Relaxed point defects in Al2SbP (I-42d)

Each is one defect in a periodic cell, named by the atoms that it adds and removes. Nearby atoms may have rearranged, and its site needn't be the most stable one. Unless it was free, the lattice is the bulk crystal's, which may come from another functional.

One interstitial O atom (Al24OP12Sb12, charge -2), loosely relaxed in r2SCAN:
49
Lattice="2.9141 -8.7422 -5.7847 2.9141 8.7422 -5.7847 8.7422 -2.9141 5.7847" pbc="T T T"
Sb 5.853 -2.923 -8.641
Al 4.502 1.212 -7.257
Al 7.326 -1.229 -7.205
Al 4.38 -4.568 -7.131
P 5.895 -5.797 -5.763
Sb 8.775 -2.898 -5.769
P 5.879 -0.014 -5.762
Sb 3.224 2.886 -5.772
Sb 2.975 -8.74 -5.741
Sb 2.911 -2.866 -5.736
P 11.668 0.039 -5.718
Al 4.665 -7.258 -4.343
Al 7.13 -4.377 -4.28
Al 12.938 -4.312 -4.281
Al 4.564 -1.392 -4.278
Al 10.441 -1.436 -4.307
Al 7.105 1.488 -4.348
Al 4.702 4.421 -4.311
Sb 8.868 -5.889 -2.962
Sb 2.797 0.109 -2.983
P 5.863 -8.716 -2.86
Sb 2.981 -5.805 -2.915
P 5.819 -2.91 -2.903
Sb 8.722 -0.02 -2.914
P 5.885 2.934 -2.87
P 11.685 -2.88 -2.847
P 11.566 2.837 -2.757
Al 1.459 -1.679 -1.494
Al 4.339 1.681 -1.497
Al 7.323 4.22 -1.461
Al 7.356 -7.457 -1.446
Al 4.399 -4.122 -1.421
Al 10.178 -4.142 -1.442
Al 7.261 -1.682 -1.437
Al 10.212 -9.966 -1.33
Al 9.937 1.341 -0.986
Sb 5.883 -5.788 0.012
P 2.957 -2.855 0.01
P 8.742 -2.905 0.004
Sb 5.795 0.044 -0.033
P 8.742 3.127 0.038
O 9.024 0.3 0.283
Al 9.81 -1.077 1.21
Al 7.804 1.276 1.258
Al 4.187 -1.396 1.442
Al 9.954 -7.212 1.538
Al 7.595 -4.379 1.522
Sb 5.877 -2.851 2.893
P 8.743 0.013 3.103

One interstitial O atom (Al24OP12Sb12), loosely relaxed in r2SCAN:
49
Lattice="2.9141 -8.7422 -5.7847 2.9141 8.7422 -5.7847 8.7422 -2.9141 5.7847" pbc="T T T"
Sb 5.826 -2.863 -8.691
P 8.648 0.079 -8.636
Al 4.395 -4.578 -7.248
Al 7.265 -1.236 -7.207
Al 4.374 1.244 -7.229
P 5.715 5.814 -5.878
P 5.84 -5.769 -5.753
Sb 8.777 -2.919 -5.817
P 5.815 -0.002 -5.785
Sb 2.988 -2.91 -5.746
Al 4.557 -7.212 -4.357
Al 7.032 1.475 -4.371
Al 4.477 4.418 -4.449
Al 7.073 -4.319 -4.299
Al 12.925 -4.284 -4.346
Al 4.614 -1.408 -4.273
Al 10.395 -1.431 -4.328
P 5.764 3.011 -3.101
Sb 2.886 -5.788 -2.883
Sb 8.754 -5.793 -2.866
P 5.851 -2.886 -2.854
P 11.661 -2.879 -2.903
Sb 8.666 0.021 -2.851
Sb 3.08 0.108 -2.727
Al 10.259 -9.803 -1.481
Al 4.371 -4.125 -1.457
Al 1.442 -1.585 -1.5
Al 10.209 1.695 -1.481
Al 7.291 -7.469 -1.448
Al 10.301 -4.183 -1.434
Al 7.405 -1.832 -1.383
Al 4.567 1.916 -1.316
Al 6.886 3.598 -1.116
O 6.086 2.11 -0.356
Sb 11.645 -11.572 -0.051
P 8.721 -8.7 0.015
Sb 5.818 -5.805 -0.007
Sb 11.606 -0.021 -0.045
P 8.873 2.981 -0.021
P 8.92 -2.967 0.065
Sb 6.004 -0.707 0.538
Al 7.211 1.6 1.097
Al 9.973 -7.236 1.437
Al 7.532 -4.362 1.407
Al 3.758 -1.513 1.495
Al 10.028 -1.393 1.572
Sb 5.92 -2.644 2.688
P 8.735 0.171 2.833
P 8.738 -5.785 2.876

One interstitial O atom (Al24OP12Sb12, charge -1, atomic moments summing to 0.5 μB), loosely relaxed in r2SCAN:
49
Lattice="2.9141 -8.7422 -5.7847 2.9141 8.7422 -5.7847 8.7422 -2.9141 5.7847" pbc="T T T"
Sb 5.84 -2.907 -8.666
P 8.712 0.012 -8.654
Al 4.351 -4.631 -7.274
Al 7.277 -1.234 -7.206
Al 4.366 1.238 -7.226
Sb 2.931 -8.672 -5.813
P 5.845 -5.8 -5.778
Sb 2.97 -2.908 -5.778
Sb 8.752 -2.881 -5.772
P 5.811 -0.004 -5.793
P 11.654 0.014 -5.772
P 5.755 5.807 -5.828
Al 4.615 -7.252 -4.351
Al 7.037 1.479 -4.385
Al 4.493 4.377 -4.442
Al 7.047 -4.329 -4.315
Al 12.967 -4.297 -4.309
Al 4.58 -1.406 -4.286
Al 10.399 -1.423 -4.314
P 5.768 2.968 -3.094
Sb 2.909 -5.822 -2.891
Sb 8.727 -5.788 -2.856
P 5.817 -2.895 -2.875
P 11.651 -2.893 -2.889
Sb 8.687 0.04 -2.861
Sb 3.041 0.127 -2.757
Sb 8.674 5.761 -2.789
Al 10.189 -9.918 -1.508
Al 1.478 -1.605 -1.483
Al 10.235 1.71 -1.477
Al 7.298 -7.499 -1.443
Al 10.234 -4.16 -1.417
Al 4.362 -4.136 -1.445
Al 7.337 -1.771 -1.413
Al 4.7 1.866 -1.221
Al 7.045 3.817 -1.235
O 6.174 2.467 -0.328
Sb 5.833 -5.818 -0.013
Sb 11.592 -0.033 -0.041
P 8.948 2.997 -0.001
P 8.813 -2.937 0.066
Sb 5.803 -0.398 0.182
Al 7.201 1.704 1.043
Al 9.998 -7.259 1.424
Al 7.48 -4.352 1.472
Al 9.965 -1.399 1.546
Al 3.982 -1.614 1.562
P 8.642 0.12 2.81
P 8.776 -5.802 2.867
